Relaxed surfaces of Cu3TaS4 (P-43m)

Miller indices refer to the conventional cell with roughly a = 5.6 Å. A slab's termination, or an adsorbate's site, needn't be the most stable one. Unless it was free, the lattice is the bulk crystal's, which may come from another functional.

A (100) slab (18 Cu, 24 S and 6 Ta atoms), relaxed in r2SCAN:
48
Lattice="7.8908 0 0 0 7.8908 0 0 0 31.6389" pbc="T T F"
Cu 0 0 7.9
S 0 1.897 9.068
S 3.945 1.974 9.069
S 3.945 5.917 9.069
S 0 5.994 9.068
Ta 3.945 3.945 10.24
Ta 0 0 10.443
Cu 2.031 1.918 10.388
Cu 5.859 1.918 10.388
Cu 2.031 5.972 10.388
Cu 5.859 5.972 10.388
S 2.074 3.945 11.615
S 5.817 3.945 11.615
S 1.896 0 11.74
S 5.995 0 11.74
Cu 3.945 3.945 13.018
Cu 0 0 13.144
S 0 1.886 14.537
S 3.945 2.047 14.468
S 3.945 5.844 14.468
S 0 6.005 14.537
Cu 1.99 1.955 15.819
Cu 5.9 1.955 15.819
Ta 3.945 3.945 15.771
Cu 1.99 5.936 15.819
Cu 5.9 5.936 15.819
Ta 0 0 15.868
S 2.059 3.945 17.101
S 5.832 3.945 17.101
S 1.899 0 17.171
S 5.992 0 17.171
Cu 3.945 3.945 18.495
Cu 0 0 18.621
S 3.945 2.049 19.899
S 3.945 5.842 19.899
S 0 1.872 20.024
S 0 6.019 20.024
Ta 3.945 3.945 21.196
Cu 2.027 1.914 21.251
Cu 5.864 1.914 21.251
Cu 2.027 5.977 21.251
Cu 5.864 5.977 21.251
Ta 0 0 21.399
S 1.971 0 22.569
S 5.919 0 22.569
S 2.049 3.945 22.571
S 5.842 3.945 22.571
Cu 3.945 3.945 23.739

A (110) slab (9 Cu, 12 S and 3 Ta atoms), relaxed in r2SCAN:
24
Lattice="5.5796 0 0 0 7.8908 0 0 0 26.7362" pbc="T T F"
S 1.415 4.163 7.654
Cu 0.154 5.944 7.961
S 4.182 2.092 9.521
Ta 5.571 3.899 9.488
Cu 2.78 3.973 9.553
S 4.234 5.844 9.592
Cu 5.508 1.942 11.426
S 1.303 3.882 11.39
Cu 0.035 5.849 11.467
S 1.315 7.86 11.494
S 4.201 1.834 13.368
S 4.23 5.97 13.368
Cu 2.764 7.849 13.368
Ta 5.554 7.86 13.368
S 1.315 7.86 15.242
Cu 5.508 1.942 15.31
S 1.303 3.882 15.346
Cu 0.035 5.849 15.269
S 4.234 5.844 17.144
S 4.182 2.092 17.215
Ta 5.571 3.899 17.248
Cu 2.78 3.973 17.183
Cu 0.154 5.944 18.775
S 1.415 4.163 19.083

A (311) slab (21 Cu, 28 S and 7 Ta atoms), relaxed in r2SCAN with the first 21 atoms held:
56
Lattice="7.8908 0 0 3.9454 13.0854 0 0 0 26.5921" pbc="T T F"
Cu 3.945 0 11.172
Cu 1.973 6.543 11.172
Cu 5.918 6.543 11.172
Ta 7.891 4.758 12.013
S 3.945 7.197 12.329
S 7.891 7.018 12.413
S 2.071 0.625 12.497
S 5.819 0.625 12.497
Cu 1.973 2.974 12.854
Cu 5.918 2.974 12.854
Cu 3.945 9.517 12.854
Ta 3.945 1.19 13.696
S 7.891 3.628 14.011
S 3.945 3.45 14.095
S 5.819 10.141 14.179
S 9.962 10.141 14.179
Cu 7.891 5.948 14.537
Cu 5.918 12.491 14.537
Cu 9.863 12.491 14.537
Ta 3.945 10.706 15.378
S 3.945 0.059 15.693
S 5.892 11.467 7.635
S 9.889 11.467 7.635
Cu 3.945 7.319 8.086
S 7.891 1.729 8.246
Cu 1.808 0.525 8.374
Cu 6.083 0.525 8.374
Ta 7.891 11.918 8.668
S 3.945 1.106 9.153
S 5.85 7.824 9.151
S 9.932 7.824 9.151
Cu 5.878 10.224 9.578
Cu 9.904 10.224 9.578
Cu 7.891 3.226 9.803
Ta 3.945 8.398 10.386
S 7.891 10.771 10.701
S 1.876 4.158 10.812
S 6.015 4.158 10.812
S 3.945 10.653 10.831
S 6.019 6.619 15.792
S 9.763 6.619 15.792
S 3.945 13.019 15.782
Cu 3.945 2.405 16.182
Cu 5.963 8.959 16.185
Cu 9.819 8.959 16.185
Ta 7.891 7.154 17.058
S 7.891 9.427 17.392
S 3.945 9.569 17.417
S 2.115 3.005 17.466
S 5.776 3.005 17.466
Cu 1.978 5.308 17.742
Cu 5.913 5.308 17.742
Cu 3.945 11.797 17.661
Ta 3.945 3.593 18.637
S 3.945 5.811 18.931
S 7.891 5.838 18.918

A (100) slab (24 Cu, 32 S and 8 Ta atoms), relaxed in r2SCAN with the first 22 atoms held:
64
Lattice="7.8908 0 0 0 7.8908 0 0 0 37.2185" pbc="T T F"
Ta 0 0 15.819
Cu 1.973 1.973 15.819
Cu 5.918 1.973 15.819
Ta 3.945 3.945 15.819
Cu 1.973 5.918 15.819
Cu 5.918 5.918 15.819
S 1.874 0 17.145
S 6.017 0 17.145
S 2.071 3.945 17.145
S 5.819 3.945 17.145
Cu 0 0 18.609
Cu 3.945 3.945 18.609
S 0 1.874 20.074
S 3.945 2.071 20.074
S 3.945 5.819 20.074
S 0 6.017 20.074
Ta 0 0 21.399
Cu 1.973 1.973 21.399
Cu 5.918 1.973 21.399
Ta 3.945 3.945 21.399
Cu 1.973 5.918 21.399
Cu 5.918 5.918 21.399
Cu 0 0 7.891
S 0 1.899 9.06
S 3.945 1.979 9.077
S 3.945 5.912 9.077
S 0 5.992 9.06
Ta 3.945 3.945 10.255
Ta 0 0 10.431
Cu 2.028 1.923 10.389
Cu 5.863 1.923 10.389
Cu 2.028 5.968 10.389
Cu 5.863 5.968 10.389
S 2.074 3.945 11.628
S 5.817 3.945 11.628
S 1.896 0 11.73
S 5.995 0 11.73
Cu 3.945 3.945 13.045
Cu 0 0 13.12
S 0 1.9 14.51
S 3.945 2.057 14.496
S 3.945 5.834 14.496
S 0 5.99 14.51
S 1.888 0 22.722
S 6.002 0 22.722
S 2.045 3.945 22.708
S 5.846 3.945 22.708
Cu 3.945 3.945 24.098
Cu 0 0 24.173
S 3.945 2.049 25.488
S 3.945 5.841 25.488
S 0 1.872 25.59
S 0 6.019 25.59
Cu 2.022 1.917 26.829
Cu 5.869 1.917 26.829
Ta 3.945 3.945 26.788
Cu 2.022 5.973 26.829
Cu 5.869 5.973 26.829
Ta 0 0 26.964
S 1.966 0 28.142
S 5.925 0 28.142
S 2.047 3.945 28.158
S 5.844 3.945 28.158
Cu 3.945 3.945 29.328
